Relaxed structures from a DFT study of P substituting for Mo at the coincidence interface of tetragonal MoSi2(110) with Ta-terminated WC-type TaN(0001)

They can include metastable forms and reference structures, such as a clean host or a free molecule. Learned potentials proposed many of the starting structures, and made any amorphous part.

A periodic cell (Mo26PSi54), relaxed in r2SCAN:
81
Lattice="9.6053 0 0 0 9.6053 0 4.8027 4.8027 11.7272" pbc="T T T"
P 9.603 0.513 0.485
Si 1.638 7.93 1.222
Si 7.964 7.931 1.221
Si 4.8 1.585 1.276
Si 1.616 4.786 1.276
Si 4.8 4.798 1.263
Si 7.985 4.786 1.276
Si 4.801 7.958 1.275
Si 1.751 1.64 1.352
Si 7.85 1.641 1.351
Si 3.228 3.218 2.633
Si 6.373 3.218 2.633
Si 9.603 3.212 2.627
Si 3.197 6.388 2.601
Si 6.406 6.388 2.601
Si 9.604 6.393 2.585
Si 3.212 9.583 2.598
Si 6.39 9.584 2.598
Si 9.604 9.662 2.735
Mo 1.625 1.611 3.919
Mo 7.977 1.611 3.919
Mo 1.602 4.795 3.895
Mo 4.801 4.798 3.905
Mo 8 4.795 3.896
Mo 1.588 8.003 3.86
Mo 4.801 7.987 3.892
Mo 8.014 8.003 3.86
Mo 4.801 11.196 3.898
Si 3.206 3.194 5.2
Si 6.395 3.194 5.2
Si 9.603 3.192 5.191
Si 3.198 6.397 5.181
Si 6.404 6.397 5.181
Si 9.603 6.396 5.169
Si 3.204 9.592 5.181
Si 6.398 9.592 5.181
Si 9.603 9.61 5.213
Si 4.801 4.788 6.531
Si 8.007 4.788 6.51
Si 11.2 4.788 6.51
Si 4.801 7.985 6.514
Si 8.002 7.986 6.503
Si 11.206 7.986 6.503
Si 4.801 11.182 6.515
Si 7.994 11.193 6.519
Si 11.213 11.193 6.519
Mo 6.407 6.382 7.806
Mo 9.604 6.392 7.782
Mo 12.8 6.382 7.806
Mo 3.199 9.579 7.795
Mo 6.403 9.579 7.795
Mo 9.604 9.584 7.799
Mo 3.198 12.785 7.796
Mo 6.404 12.786 7.797
Mo 9.604 12.786 7.792
Si 4.801 4.754 9.099
Si 8.017 4.762 9.079
Si 11.191 4.763 9.079
Si 4.801 7.971 9.092
Si 8.006 7.989 9.077
Si 11.201 7.989 9.078
Si 4.801 11.176 9.086
Si 7.984 11.199 9.093
Si 11.223 11.2 9.093
Si 6.474 6.385 10.391
Si 9.603 6.392 10.398
Si 12.733 6.385 10.391
Si 6.409 9.567 10.413
Si 9.604 9.586 10.408
Si 12.798 9.567 10.413
Si 6.36 12.823 10.443
Si 9.604 12.766 10.407
Si 12.846 12.823 10.443
Mo 4.8 7.957 11.718
Mo 8.01 7.983 11.711
Mo 11.196 7.984 11.711
Mo 4.801 11.148 11.702
Mo 8.014 11.164 11.703
Mo 11.194 11.165 11.703
Mo 8.047 14.372 11.699
Mo 11.16 14.373 11.698

A periodic cell (Mo23N27PSi48Ta36), relaxed in r2SCAN with the first 30 atoms held:
135
Lattice="9.0347 0 0 4.4959 7.8367 0 -0.1181 0.2051 24.6637" pbc="T T T"
Si 6.396 1.415 0.064
Si 6.456 6.654 0.063
N 3.025 5.264 20.648
N 9.002 5.301 20.585
N 1.533 2.676 20.651
N 4.552 2.669 20.668
N 7.564 2.652 20.658
N 6.036 5.262 20.691
N 4.522 7.891 20.704
N 7.547 7.896 20.689
N 10.575 7.888 20.663
Ta 10.449 4.485 22.004
Ta 9.118 1.787 22.111
Ta 3.07 1.867 22.112
Ta 4.491 4.326 22.139
Ta 7.537 4.374 22.051
Ta 9.072 7.039 22.062
Ta 12.073 6.965 22.113
Ta 6.097 1.79 22.206
Ta 6.049 6.993 22.217
Si 8.618 5.545 24.273
Si 1.763 1.58 24.407
Si 4.114 2.877 24.397
Si 8.509 3.006 24.384
Si 4.082 5.661 24.409
Si 10.723 6.897 24.375
Mo 4.014 0.326 24.519
Mo 8.524 0.362 24.508
Mo 10.94 4.186 24.495
Mo 6.291 4.3 24.497
Si 9.83 3.376 2.025
Si 5.265 0.74 2.139
Si 0.766 0.762 2.072
Mo 3.037 2.054 2.09
Mo 7.561 2.083 2.096
Si 5.292 3.384 2.069
Si 3.029 4.67 2.052
Si 7.55 4.679 2.061
Mo 5.271 5.985 2.106
Mo 9.809 5.974 2.068
Si 7.563 7.3 2.143
Si 12.052 7.293 2.072
Si 1.918 1.402 4.331
Si 4.139 2.687 4.332
Mo 6.417 4.001 4.349
Si 8.686 5.306 4.333
Si 10.913 6.597 4.332
Mo 4.167 0.077 4.371
Mo 8.683 0.084 4.354
Si 6.441 1.397 4.359
Si 8.674 2.692 4.357
Mo 10.933 4 4.351
Si 4.157 5.311 4.361
Si 6.391 6.602 4.365
Si 0.768 0.702 6.592
Si 5.276 0.698 6.63
Mo 3.028 2.019 6.633
Mo 7.547 2.007 6.625
Si 5.301 3.328 6.565
Si 9.814 3.324 6.62
Si 3.008 4.618 6.617
Si 7.515 4.613 6.614
Mo 5.273 5.938 6.627
Mo 9.794 5.925 6.611
Si 7.543 7.249 6.638
Si 12.075 7.253 6.608
Si 4.165 2.701 8.82
Mo 6.386 3.937 8.847
Si 8.676 5.27 8.813
Si 10.883 6.547 8.796
Si 6.422 1.335 8.885
Si 1.894 1.366 8.877
Si 8.672 2.644 8.913
Mo 10.91 3.963 8.894
Si 4.142 5.25 8.897
Si 6.401 6.558 8.916
Mo 8.648 7.866 8.897
Mo 13.215 7.889 8.893
P 3.433 1.688 10.768
Si 11.982 7.12 10.849
Si 7.575 4.538 10.864
Mo 7.521 1.96 11.136
Mo 5.286 5.798 11.148
Mo 9.756 5.89 11.064
Si 9.74 3.351 11.328
Si 2.939 4.695 11.325
Si 0.486 0.438 11.437
Si 5.418 0.514 11.394
Si 5.421 3.273 11.427
Si 7.554 6.927 11.441
Ta 3.08 1.831 13.435
Ta 7.541 4.48 13.413
Ta 12.094 7.102 13.397
Ta 9.128 1.872 13.536
Ta 4.476 4.454 13.54
Ta 6.038 1.836 13.58
Ta 10.618 4.444 13.555
Ta 6.037 7.147 13.56
Ta 9.09 7.108 13.579
N 7.567 2.723 14.947
N 6.046 5.331 14.945
N 3.052 0.125 14.976
N 1.567 2.706 14.969
N 4.531 2.708 14.971
N 3.051 5.338 14.983
N 9.062 5.333 14.953
N 4.535 7.949 14.976
N 10.574 7.949 14.993
Ta 7.556 4.451 16.349
Ta 3.048 1.837 16.381
Ta 6.061 1.838 16.397
Ta 9.07 1.84 16.382
Ta 4.548 4.449 16.385
Ta 10.569 4.452 16.375
Ta 6.045 7.06 16.393
Ta 9.058 7.061 16.39
Ta 12.071 7.063 16.37
N 1.539 2.69 17.809
N 4.551 2.691 17.825
N 7.559 2.694 17.812
N 3.039 5.313 17.81
N 6.047 5.31 17.815
N 9.05 5.305 17.796
N 4.533 7.914 17.821
N 7.539 7.92 17.822
N 10.566 7.921 17.82
Ta 9.069 1.808 19.247
Ta 7.542 4.425 19.219
Ta 10.556 4.425 19.216
Ta 9.044 7.04 19.231
Ta 12.066 7.031 19.247
Ta 3.041 1.808 19.255
Ta 6.06 1.807 19.266
Ta 4.539 4.423 19.256
Ta 6.037 7.035 19.275

A periodic cell (Mo23N27PSi48Ta36), relaxed in r2SCAN with the first 30 atoms held:
135
Lattice="9.0347 0 0 4.4959 7.8367 0 -0.1181 0.2051 24.6637" pbc="T T T"
Si 6.396 1.415 0.064
Si 6.456 6.654 0.063
N 3.025 5.264 20.648
N 9.002 5.301 20.585
N 1.533 2.676 20.651
N 4.552 2.669 20.668
N 7.564 2.652 20.658
N 6.036 5.262 20.691
N 4.522 7.891 20.704
N 7.547 7.896 20.689
N 10.575 7.888 20.663
Ta 10.449 4.485 22.004
Ta 9.118 1.787 22.111
Ta 3.07 1.867 22.112
Ta 4.491 4.326 22.139
Ta 7.537 4.374 22.051
Ta 9.072 7.039 22.062
Ta 12.073 6.965 22.113
Ta 6.097 1.79 22.206
Ta 6.049 6.993 22.217
Si 8.618 5.545 24.273
Si 1.763 1.58 24.407
Si 4.114 2.877 24.397
Si 8.509 3.006 24.384
Si 4.082 5.661 24.409
Si 10.723 6.897 24.375
Mo 4.014 0.326 24.519
Mo 8.524 0.362 24.508
Mo 10.94 4.186 24.495
Mo 6.291 4.3 24.497
Si 9.802 3.412 2.024
Si 0.739 0.797 2.072
Si 5.235 0.778 2.136
Mo 3.007 2.091 2.087
Mo 7.533 2.119 2.091
Si 5.262 3.418 2.068
Si 3 4.707 2.054
Si 7.52 4.714 2.066
Mo 5.242 6.021 2.1
Mo 9.78 6.009 2.06
Si 7.532 7.338 2.144
Si 12.024 7.327 2.073
Mo 8.627 0.15 4.346
Si 1.861 1.47 4.335
Si 6.383 1.468 4.349
Si 4.086 2.758 4.34
Mo 6.359 4.074 4.346
Mo 10.877 4.072 4.344
Si 8.633 5.378 4.332
Si 10.857 6.668 4.33
Mo 4.114 0.147 4.364
Si 8.619 2.761 4.351
Si 4.103 5.381 4.36
Si 6.333 6.673 4.365
Si 0.688 0.811 6.6
Si 5.198 0.81 6.644
Mo 2.944 2.113 6.613
Mo 7.465 2.11 6.598
Si 5.208 3.427 6.594
Si 9.736 3.427 6.611
Si 2.926 4.718 6.621
Si 7.448 4.721 6.591
Mo 5.198 6.041 6.637
Mo 9.713 6.041 6.6
Si 7.468 7.359 6.626
Si 11.983 7.351 6.598
Si 8.521 2.755 8.832
Mo 6.288 4.082 8.848
Si 8.59 5.406 8.816
Si 10.804 6.687 8.843
Mo 4.078 0.197 8.905
Mo 8.583 0.165 8.891
Si 1.782 1.482 8.908
Si 6.339 1.497 8.884
Si 4.026 2.783 8.887
Mo 10.796 4.087 8.867
Si 4.043 5.385 8.903
Si 6.318 6.705 8.901
Si 7.441 4.911 10.902
Si 11.903 7.412 10.957
Mo 2.803 2.236 11.089
Si 5.211 3.306 11.137
Mo 5.247 5.98 11.123
Mo 9.681 6.037 11.1
Si 0.694 0.651 11.245
Si 9.787 3.575 11.223
Si 2.948 4.846 11.242
Si 5.01 0.776 11.317
Si 7.453 7.416 11.408
P 7.748 2.699 11.683
Ta 6.178 1.854 13.406
Ta 12.106 6.973 13.439
Ta 9.229 1.866 13.478
Ta 4.508 4.359 13.468
Ta 10.702 4.412 13.541
Ta 7.647 4.5 13.493
Ta 3.142 1.66 13.595
Ta 6.023 7.004 13.599
Ta 9.113 7.038 13.59
N 4.629 2.664 14.947
N 7.632 2.684 14.94
N 1.627 2.654 14.98
N 3.094 5.267 14.977
N 6.087 5.279 14.959
N 9.115 5.286 14.973
N 7.588 7.843 15.038
N 4.577 7.897 14.967
N 10.619 7.897 14.952
Ta 3.093 1.784 16.403
Ta 6.107 1.794 16.356
Ta 9.11 1.794 16.372
Ta 4.591 4.398 16.371
Ta 7.595 4.405 16.369
Ta 10.611 4.399 16.378
Ta 6.075 7.011 16.415
Ta 9.096 7.016 16.402
Ta 12.106 7.025 16.367
N 1.564 2.658 17.813
N 4.587 2.66 17.82
N 7.583 2.656 17.803
N 3.068 5.281 17.805
N 6.066 5.274 17.822
N 9.081 5.273 17.802
N 4.556 7.888 17.823
N 7.564 7.888 17.838
N 10.595 7.898 17.811
Ta 9.083 1.791 19.245
Ta 7.556 4.405 19.223
Ta 10.571 4.407 19.218
Ta 9.06 7.025 19.234
Ta 12.079 7.015 19.245
Ta 3.056 1.792 19.259
Ta 6.075 1.79 19.256
Ta 4.553 4.406 19.253
Ta 6.049 7.018 19.281

A periodic cell (Mo23N27PSi48Ta36), relaxed in r2SCAN with the first 30 atoms held:
135
Lattice="9.0347 0 0 4.4959 7.8367 0 -0.1181 0.2051 24.6637" pbc="T T T"
Si 6.396 1.415 0.064
Si 6.456 6.654 0.063
N 3.025 5.264 20.648
N 9.002 5.301 20.585
N 1.533 2.676 20.651
N 4.552 2.669 20.668
N 7.564 2.652 20.658
N 6.036 5.262 20.691
N 4.522 7.891 20.704
N 7.547 7.896 20.689
N 10.575 7.888 20.663
Ta 10.449 4.485 22.004
Ta 9.118 1.787 22.111
Ta 3.07 1.867 22.112
Ta 4.491 4.326 22.139
Ta 7.537 4.374 22.051
Ta 9.072 7.039 22.062
Ta 12.073 6.965 22.113
Ta 6.097 1.79 22.206
Ta 6.049 6.993 22.217
Si 8.618 5.545 24.273
Si 1.763 1.58 24.407
Si 4.114 2.877 24.397
Si 8.509 3.006 24.384
Si 4.082 5.661 24.409
Si 10.723 6.897 24.375
Mo 4.014 0.326 24.519
Mo 8.524 0.362 24.508
Mo 10.94 4.186 24.495
Mo 6.291 4.3 24.497
Si 9.834 3.41 2.025
Si 3.034 4.705 2.048
Si 0.771 0.797 2.071
Si 5.268 0.777 2.138
Mo 3.042 2.092 2.081
Mo 7.566 2.118 2.084
Si 5.296 3.418 2.07
Si 7.554 4.714 2.06
Mo 5.274 6.02 2.1
Mo 9.813 6.009 2.056
Si 7.565 7.337 2.139
Si 12.057 7.327 2.074
Mo 8.688 0.152 4.343
Si 1.924 1.469 4.335
Si 4.148 2.755 4.333
Si 8.681 2.759 4.344
Mo 6.425 4.069 4.338
Mo 10.943 4.067 4.335
Si 8.698 5.378 4.333
Si 10.921 6.667 4.324
Mo 4.173 0.148 4.353
Si 6.447 1.466 4.352
Si 4.166 5.38 4.358
Si 6.397 6.671 4.354
Si 0.777 0.801 6.597
Si 5.286 0.798 6.614
Mo 3.042 2.109 6.62
Mo 7.558 2.11 6.599
Si 5.302 3.425 6.585
Si 9.827 3.43 6.596
Si 3.017 4.723 6.6
Si 7.542 4.723 6.593
Mo 5.293 6.035 6.608
Mo 9.8 6.042 6.58
Si 7.553 7.348 6.615
Si 12.072 7.345 6.622
Si 8.68 2.773 8.846
Mo 6.431 4.073 8.836
Mo 10.941 4.088 8.83
Si 8.729 5.425 8.815
Mo 4.157 0.188 8.902
Mo 8.709 0.163 8.865
Si 1.906 1.485 8.914
Si 6.428 1.456 8.85
Si 4.161 2.789 8.894
Si 4.172 5.39 8.857
Si 6.438 6.688 8.907
Si 10.859 6.651 8.924
Si 7.37 4.608 10.945
Si 12.027 7.319 10.904
Mo 7.53 2.063 11.088
Mo 2.981 2.321 11.119
Si 9.779 3.278 11.12
Mo 5.324 5.994 11.112
Si 5.307 0.603 11.206
Si 5.307 3.348 11.209
Si 3 4.885 11.193
Si 0.73 0.695 11.282
Si 7.518 7.604 11.36
P 9.182 5.427 11.816
Ta 12.119 7.047 13.437
Ta 5.991 1.782 13.504
Ta 9.072 1.823 13.542
Ta 4.439 4.38 13.5
Ta 7.484 4.377 13.475
Ta 10.613 4.369 13.491
Ta 9.065 7.051 13.541
Ta 3.021 1.673 13.617
Ta 5.996 7.018 13.571
N 7.532 2.639 14.946
N 1.54 2.653 14.991
N 4.524 2.657 14.975
N 3.025 5.274 14.957
N 6.015 5.269 14.953
N 9.04 5.255 14.961
N 7.536 7.832 15.036
N 4.519 7.885 14.97
N 10.563 7.904 14.968
Ta 3.032 1.777 16.413
Ta 6.042 1.786 16.384
Ta 9.055 1.789 16.388
Ta 4.531 4.397 16.377
Ta 7.537 4.394 16.367
Ta 10.551 4.399 16.366
Ta 6.03 7.002 16.41
Ta 9.044 7.001 16.391
Ta 12.052 7.014 16.369
N 1.523 2.657 17.817
N 4.545 2.658 17.829
N 7.545 2.654 17.813
N 3.026 5.276 17.803
N 6.032 5.271 17.82
N 9.043 5.269 17.795
N 4.521 7.879 17.825
N 7.528 7.877 17.836
N 10.554 7.888 17.816
Ta 7.537 4.404 19.223
Ta 10.55 4.406 19.215
Ta 9.039 7.021 19.233
Ta 12.059 7.012 19.246
Ta 3.035 1.789 19.262
Ta 6.054 1.788 19.264
Ta 9.063 1.789 19.25
Ta 4.533 4.404 19.255
Ta 6.031 7.015 19.281

A periodic cell (Mo23N27PSi48Ta36), relaxed in r2SCAN with the first 30 atoms held:
135
Lattice="9.0347 0 0 4.4959 7.8367 0 -0.1181 0.2051 24.6637" pbc="T T T"
Si 6.396 1.415 0.064
Si 6.456 6.654 0.063
N 3.025 5.264 20.648
N 9.002 5.301 20.585
N 1.533 2.676 20.651
N 4.552 2.669 20.668
N 7.564 2.652 20.658
N 6.036 5.262 20.691
N 4.522 7.891 20.704
N 7.547 7.896 20.689
N 10.575 7.888 20.663
Ta 10.449 4.485 22.004
Ta 9.118 1.787 22.111
Ta 3.07 1.867 22.112
Ta 4.491 4.326 22.139
Ta 7.537 4.374 22.051
Ta 9.072 7.039 22.062
Ta 12.073 6.965 22.113
Ta 6.097 1.79 22.206
Ta 6.049 6.993 22.217
Si 8.618 5.545 24.273
Si 1.763 1.58 24.407
Si 4.114 2.877 24.397
Si 8.509 3.006 24.384
Si 4.082 5.661 24.409
Si 10.723 6.897 24.375
Mo 4.014 0.326 24.519
Mo 8.524 0.362 24.508
Mo 10.94 4.186 24.495
Mo 6.291 4.3 24.497
Si 9.839 3.424 2.031
Si 3.038 4.718 2.05
Si 0.778 0.811 2.071
Si 5.274 0.791 2.143
Mo 3.049 2.106 2.088
Mo 7.571 2.13 2.089
Si 5.303 3.431 2.074
Si 7.559 4.726 2.063
Mo 5.279 6.034 2.106
Mo 9.819 6.022 2.063
Si 12.063 7.341 2.079
Si 7.572 7.351 2.14
Si 1.936 1.496 4.343
Si 4.161 2.781 4.339
Mo 6.438 4.091 4.346
Mo 10.951 4.095 4.346
Si 8.706 5.4 4.337
Si 10.93 6.69 4.331
Mo 4.186 0.169 4.366
Mo 8.699 0.181 4.352
Si 6.458 1.494 4.364
Si 8.693 2.786 4.358
Si 4.177 5.403 4.361
Si 6.409 6.696 4.355
Si 0.801 0.846 6.604
Si 5.295 0.838 6.633
Mo 3.063 2.156 6.615
Mo 7.571 2.153 6.637
Si 5.318 3.465 6.6
Si 9.85 3.464 6.629
Si 3.039 4.753 6.618
Si 7.554 4.757 6.601
Mo 5.312 6.07 6.607
Mo 9.818 6.07 6.603
Si 7.567 7.387 6.641
Si 12.092 7.382 6.598
Si 8.709 5.433 8.844
Si 4.227 5.461 8.845
Si 10.923 6.713 8.819
Mo 4.175 0.214 8.905
Mo 8.73 0.217 8.855
Si 1.954 1.548 8.911
Si 6.438 1.502 8.889
Si 4.196 2.84 8.9
Si 8.707 2.816 8.911
Mo 6.44 4.127 8.886
Mo 10.974 4.146 8.887
Si 6.408 6.742 8.907
Si 11.935 7.434 10.898
Si 7.459 4.949 10.972
Mo 7.584 2.049 11.1
Mo 3.111 2.328 11.113
Mo 9.759 6.059 11.088
Si 0.909 0.813 11.177
Si 9.675 3.453 11.243
Si 5.278 0.774 11.273
Si 5.51 3.4 11.262
Si 2.788 4.753 11.284
Si 7.598 7.556 11.372
P 4.605 6.027 11.641
Ta 7.58 4.352 13.417
Ta 5.979 6.95 13.436
Ta 6.006 1.813 13.55
Ta 9.047 1.766 13.511
Ta 4.386 4.34 13.48
Ta 11.974 6.999 13.466
Ta 3.019 1.634 13.605
Ta 10.577 4.34 13.553
Ta 9.049 7.011 13.575
N 6.016 5.228 14.902
N 4.509 7.861 14.941
N 1.517 2.611 14.984
N 4.498 2.621 14.99
N 7.536 2.607 14.951
N 3 5.262 14.967
N 9.036 5.252 14.959
N 7.516 7.809 15.023
N 10.53 7.88 14.98
Ta 7.528 4.375 16.348
Ta 3.019 1.757 16.411
Ta 6.03 1.769 16.392
Ta 9.045 1.762 16.38
Ta 4.52 4.376 16.368
Ta 10.537 4.378 16.379
Ta 6.013 6.978 16.371
Ta 9.026 6.985 16.397
Ta 12.045 6.995 16.37
N 1.514 2.64 17.818
N 4.535 2.646 17.829
N 7.538 2.642 17.811
N 3.022 5.261 17.803
N 6.023 5.259 17.802
N 9.029 5.253 17.797
N 4.518 7.864 17.814
N 7.513 7.862 17.829
N 10.546 7.875 17.82
Ta 9.059 1.781 19.247
Ta 7.532 4.397 19.218
Ta 10.545 4.398 19.217
Ta 9.033 7.014 19.233
Ta 12.056 7.005 19.245
Ta 3.03 1.782 19.261
Ta 6.051 1.782 19.266
Ta 4.53 4.397 19.251
Ta 6.026 7.007 19.271

A slab (Mo23N27PSi48Ta36), relaxed in r2SCAN with the first 30 atoms held:
135
Lattice="9.0347 0 0 4.4959 7.8367 0 0 0 35.28" pbc="T T F"
N 6.079 0.051 13.647
N 7.564 2.652 13.641
N 10.568 2.676 13.634
N 3.025 5.264 13.631
N 9.002 5.301 13.569
N 3.051 0.059 13.673
N 9.061 0.054 13.688
N 4.552 2.669 13.652
N 6.036 5.262 13.674
Ta 7.537 4.374 15.035
Ta 10.449 4.485 14.988
Ta 9.072 7.039 15.046
Ta 9.118 1.787 15.095
Ta 3.07 1.867 15.096
Ta 4.491 4.326 15.123
Ta 12.073 6.965 15.097
Ta 6.097 1.79 15.19
Ta 6.049 6.993 15.201
Si 8.618 5.545 17.257
Si 1.763 1.58 17.391
Si 4.114 2.877 17.381
Si 8.509 3.006 17.367
Si 4.082 5.661 17.393
Si 10.723 6.897 17.359
Mo 4.014 0.326 17.503
Mo 8.524 0.362 17.492
Mo 10.94 4.186 17.479
Mo 6.291 4.3 17.481
Si 6.278 1.62 17.712
Si 6.337 6.859 17.71
P 4.551 2.668 4.732
Ta 3.003 1.775 6.474
Ta 6.086 1.774 6.474
Ta 9.062 1.781 6.521
Ta 7.569 4.42 6.508
Ta 10.535 4.421 6.507
Ta 4.536 4.45 6.475
Ta 6.024 7.027 6.525
Ta 9.046 6.993 6.509
Ta 12.071 7.026 6.522
N 4.541 2.665 7.938
N 3.037 0.044 7.981
N 6.057 0.044 7.979
N 0.032 0.053 7.987
N 7.562 2.667 7.979
N 10.553 2.667 7.978
N 6.044 5.288 7.981
N 9.05 5.279 7.961
N 12.057 5.287 7.978
Ta 3.038 1.795 9.353
Ta 6.049 1.794 9.355
Ta 9.06 1.794 9.369
Ta 4.536 4.407 9.354
Ta 7.542 4.405 9.354
Ta 10.561 4.406 9.351
Ta 6.034 7.019 9.377
Ta 9.045 7.024 9.355
Ta 12.058 7.02 9.37
N 0.035 0.051 10.818
N 3.036 0.056 10.808
N 6.055 0.061 10.803
N 1.532 2.661 10.797
N 4.545 2.662 10.803
N 7.546 2.659 10.802
N 3.032 5.276 10.797
N 6.033 5.282 10.807
N 9.046 5.28 10.783
Ta 3.038 1.793 12.235
Ta 6.055 1.792 12.244
Ta 9.066 1.792 12.233
Ta 4.535 4.407 12.237
Ta 7.538 4.409 12.209
Ta 10.551 4.409 12.199
Ta 9.039 7.026 12.212
Ta 12.061 7.015 12.234
Ta 6.034 7.02 12.261
Si 0.653 0.995 19.722
Mo 2.923 2.288 19.726
Mo 7.447 2.315 19.733
Si 5.176 3.614 19.722
Si 9.713 3.608 19.68
Si 2.914 4.903 19.702
Si 7.435 4.912 19.717
Mo 5.153 6.217 19.746
Mo 9.692 6.207 19.697
Si 11.936 7.524 19.729
Si 5.151 0.974 19.79
Si 7.445 7.532 19.792
Mo 4.059 0.328 21.998
Mo 8.569 0.342 21.991
Si 1.804 1.659 21.992
Si 6.326 1.657 22.006
Si 4.029 2.946 21.993
Si 8.562 2.95 22.003
Mo 6.304 4.259 21.989
Mo 10.817 4.264 21.977
Si 4.044 5.566 22.009
Si 8.575 5.565 21.994
Si 6.278 6.861 22.009
Si 10.8 6.855 21.989
Mo 2.92 2.297 24.234
Mo 7.439 2.299 24.249
Si 0.665 0.993 24.279
Si 5.173 0.992 24.262
Si 5.175 3.605 24.279
Si 9.706 3.606 24.254
Si 2.904 4.899 24.254
Si 7.416 4.902 24.258
Mo 5.166 6.216 24.25
Mo 9.685 6.217 24.264
Si 7.427 7.531 24.263
Si 11.953 7.531 24.258
Mo 4.053 0.343 26.495
Mo 8.591 0.35 26.511
Si 6.325 1.654 26.53
Si 8.551 2.944 26.529
Mo 6.283 4.246 26.51
Mo 10.822 4.254 26.493
Si 4.053 5.571 26.529
Si 8.568 5.569 26.547
Si 6.281 6.861 26.531
Si 10.802 6.863 26.547
Si 1.838 1.672 26.596
Si 4.001 2.925 26.596
Si 5.172 0.959 28.735
Mo 7.438 2.299 28.677
Si 9.703 3.638 28.734
Si 2.878 4.918 28.734
Mo 5.167 6.216 28.677
Mo 9.685 6.217 28.678
Si 7.457 7.515 28.736
Si 0.64 0.977 28.779
Si 5.2 3.618 28.779
Si 7.386 4.885 28.799
Si 11.983 7.548 28.799

A slab (Mo23N27PSi48Ta36), relaxed in r2SCAN with the first 30 atoms held:
135
Lattice="9.0347 0 0 4.4959 7.8367 0 0 0 35.28" pbc="T T F"
N 6.079 0.051 13.647
N 7.564 2.652 13.641
N 10.568 2.676 13.634
N 3.025 5.264 13.631
N 9.002 5.301 13.569
N 3.051 0.059 13.673
N 9.061 0.054 13.688
N 4.552 2.669 13.652
N 6.036 5.262 13.674
Ta 7.537 4.374 15.035
Ta 10.449 4.485 14.988
Ta 9.072 7.039 15.046
Ta 9.118 1.787 15.095
Ta 3.07 1.867 15.096
Ta 4.491 4.326 15.123
Ta 12.073 6.965 15.097
Ta 6.097 1.79 15.19
Ta 6.049 6.993 15.201
Si 8.618 5.545 17.257
Si 1.763 1.58 17.391
Si 4.114 2.877 17.381
Si 8.509 3.006 17.367
Si 4.082 5.661 17.393
Si 10.723 6.897 17.359
Mo 4.014 0.326 17.503
Mo 8.524 0.362 17.492
Mo 10.94 4.186 17.479
Mo 6.291 4.3 17.481
Si 6.278 1.62 17.712
Si 6.337 6.859 17.71
Ta 3.038 1.795 6.507
Ta 6.049 1.796 6.507
Ta 9.061 1.794 6.506
Ta 4.537 4.408 6.507
Ta 7.546 4.408 6.503
Ta 10.56 4.407 6.5
Ta 6.034 7.02 6.509
Ta 9.046 7.021 6.503
Ta 12.059 7.021 6.506
N 0.031 0.053 7.975
N 3.039 0.054 7.974
N 6.055 0.055 7.971
N 1.529 2.664 7.97
N 4.541 2.666 7.975
N 7.552 2.664 7.971
N 3.03 5.279 7.97
N 6.037 5.28 7.973
N 9.05 5.279 7.965
Ta 10.559 4.407 9.349
Ta 3.037 1.795 9.363
Ta 6.049 1.794 9.364
Ta 9.06 1.794 9.361
Ta 4.536 4.407 9.363
Ta 7.545 4.407 9.353
Ta 6.033 7.02 9.369
Ta 9.045 7.021 9.354
Ta 12.058 7.02 9.361
N 0.035 0.051 10.81
N 3.035 0.054 10.807
N 6.056 0.059 10.803
N 1.53 2.661 10.796
N 4.545 2.663 10.811
N 7.548 2.659 10.801
N 3.031 5.279 10.796
N 6.034 5.284 10.806
N 9.047 5.28 10.782
Ta 3.037 1.793 12.238
Ta 6.055 1.792 12.248
Ta 9.066 1.792 12.231
Ta 4.535 4.407 12.24
Ta 7.538 4.409 12.208
Ta 10.551 4.409 12.199
Ta 9.04 7.026 12.212
Ta 12.061 7.015 12.232
Ta 6.034 7.02 12.259
Si 0.652 0.994 19.719
Mo 2.923 2.288 19.733
Mo 7.446 2.315 19.737
Si 5.177 3.615 19.72
Si 9.713 3.608 19.676
Si 2.914 4.903 19.699
Si 7.435 4.912 19.713
Mo 9.693 6.206 19.706
Si 11.936 7.524 19.725
Si 5.15 0.973 19.79
Mo 5.155 6.218 19.751
Si 7.447 7.532 19.791
Mo 4.059 0.33 22.009
Mo 8.568 0.343 21.995
Si 1.805 1.658 21.984
Si 6.324 1.655 22.008
Si 4.03 2.945 21.985
Si 8.558 2.95 22.001
Mo 6.303 4.26 21.993
Mo 10.819 4.261 21.986
Si 4.046 5.57 22.007
Si 8.575 5.566 21.99
Si 6.281 6.863 22.011
Si 10.799 6.856 21.985
Si 9.699 3.606 24.244
Si 2.907 4.905 24.244
Si 0.655 0.987 24.253
Si 5.167 0.983 24.286
Mo 2.923 2.294 24.251
Mo 7.428 2.298 24.256
Si 5.186 3.61 24.253
Si 7.416 4.908 24.258
Mo 5.173 6.224 24.258
Mo 9.685 6.217 24.27
Si 7.438 7.532 24.288
Si 11.949 7.534 24.258
Mo 8.588 0.359 26.502
Si 1.789 1.683 26.507
Si 8.531 2.947 26.512
Si 4.017 2.973 26.506
Mo 10.825 4.248 26.473
Mo 6.277 4.253 26.502
Si 4.06 5.591 26.512
Si 8.571 5.562 26.531
Si 10.807 6.857 26.531
Mo 4.039 0.366 26.589
Si 6.318 1.642 26.571
Si 6.294 6.862 26.572
Mo 7.421 2.296 28.685
Si 9.672 3.639 28.687
Si 2.893 4.945 28.687
Mo 9.734 6.132 28.655
Mo 5.178 6.229 28.685
Si 9.552 0.914 28.833
P 3.272 1.693 28.774
Si 5.316 3.693 28.832
Si 7.449 4.841 28.797
Si 11.991 7.471 28.798
Si 5.358 0.776 28.981
Si 7.523 7.264 28.981
